Relaxed structures: AgIn2PSe2

In AgIn2PSe2, every P atom was replaced by As or Sb. Each began in the structure of AgIn2PSe2, and the atoms and the lattice relaxed within its symmetry.

AgIn2PSe2 (I-4m2), relaxed in LDA (GPAW):
{"group": "I-4m2", "cell": {"a": 4.145, "c": 17.966}, "sites": [["Ag", "2a", 0, 0, 0], ["In", "4e", 0, 0, 0.3298], ["P", "2c", 0, 0.5, 0.25], ["Se", "4f", 0, 0.5, 0.5838]]}

AgIn2PSe2 (I-4m2), relaxed in TPSS (VASP):
{"group": "I-4m2", "cell": {"a": 4.24, "c": 18.644}, "sites": [["Ag", "2a", 0, 0, 0], ["In", "4e", 0, 0, 0.3287], ["P", "2c", 0, 0.5, 0.25], ["Se", "4f", 0, 0.5, 0.5865]]}

AgIn2AsSe2 (I-4m2), relaxed in LDA (GPAW):
{"group": "I-4m2", "cell": {"a": 4.213, "c": 17.999}, "sites": [["Ag", "2a", 0, 0, 0], ["As", "2c", 0, 0.5, 0.25], ["In", "4e", 0, 0, 0.3337], ["Se", "4f", 0, 0.5, 0.5813]]}

AgIn2AsSe2 (I-4m2), relaxed in TPSS (VASP):
{"group": "I-4m2", "cell": {"a": 4.314, "c": 18.679}, "sites": [["Ag", "2a", 0, 0, 0], ["As", "2c", 0, 0.5, 0.25], ["In", "4e", 0, 0, 0.3327], ["Se", "4f", 0, 0.5, 0.584]]}

AgIn2AsSe2 (I-4m2), held on the lattice of AgIn2PSe2, relaxed in r2SCAN (our DFT code):
{"group": "I-4m2", "cell": {"a": 4.203, "c": 18.535}, "sites": [["Ag", "2a", 0, 0, 0], ["As", "2c", 0, 0.5, 0.25], ["In", "4e", 0, 0, 0.3327], ["Se", "4f", 0, 0.5, 0.5842]]}

AgIn2AsSe2 (I-4m2), held on the lattice of AgIn2PSe2, relaxed in PBEsol (our DFT code):
{"group": "I-4m2", "cell": {"a": 4.19, "c": 18.221}, "sites": [["Ag", "2a", 0, 0, 0], ["As", "2c", 0, 0.5, 0.25], ["In", "4e", 0, 0, 0.3337], ["Se", "4f", 0, 0.5, 0.5817]]}

AgIn2AsSe2 (I-4m2), held on the lattice of AgIn2PSe2, relaxed in LDA (GPAW):
{"group": "I-4m2", "cell": {"a": 4.145, "c": 17.967}, "sites": [["Ag", "2a", 0, 0, 0], ["As", "2c", 0, 0.5, 0.25], ["In", "4e", 0, 0, 0.3338], ["Se", "4f", 0, 0.5, 0.5812]]}

AgIn2AsSe2 (I-4m2), held on the lattice of AgIn2PSe2, relaxed in TPSS (VASP):
{"group": "I-4m2", "cell": {"a": 4.24, "c": 18.644}, "sites": [["Ag", "2a", 0, 0, 0], ["As", "2c", 0, 0.5, 0.25], ["In", "4e", 0, 0, 0.3328], ["Se", "4f", 0, 0.5, 0.5836]]}
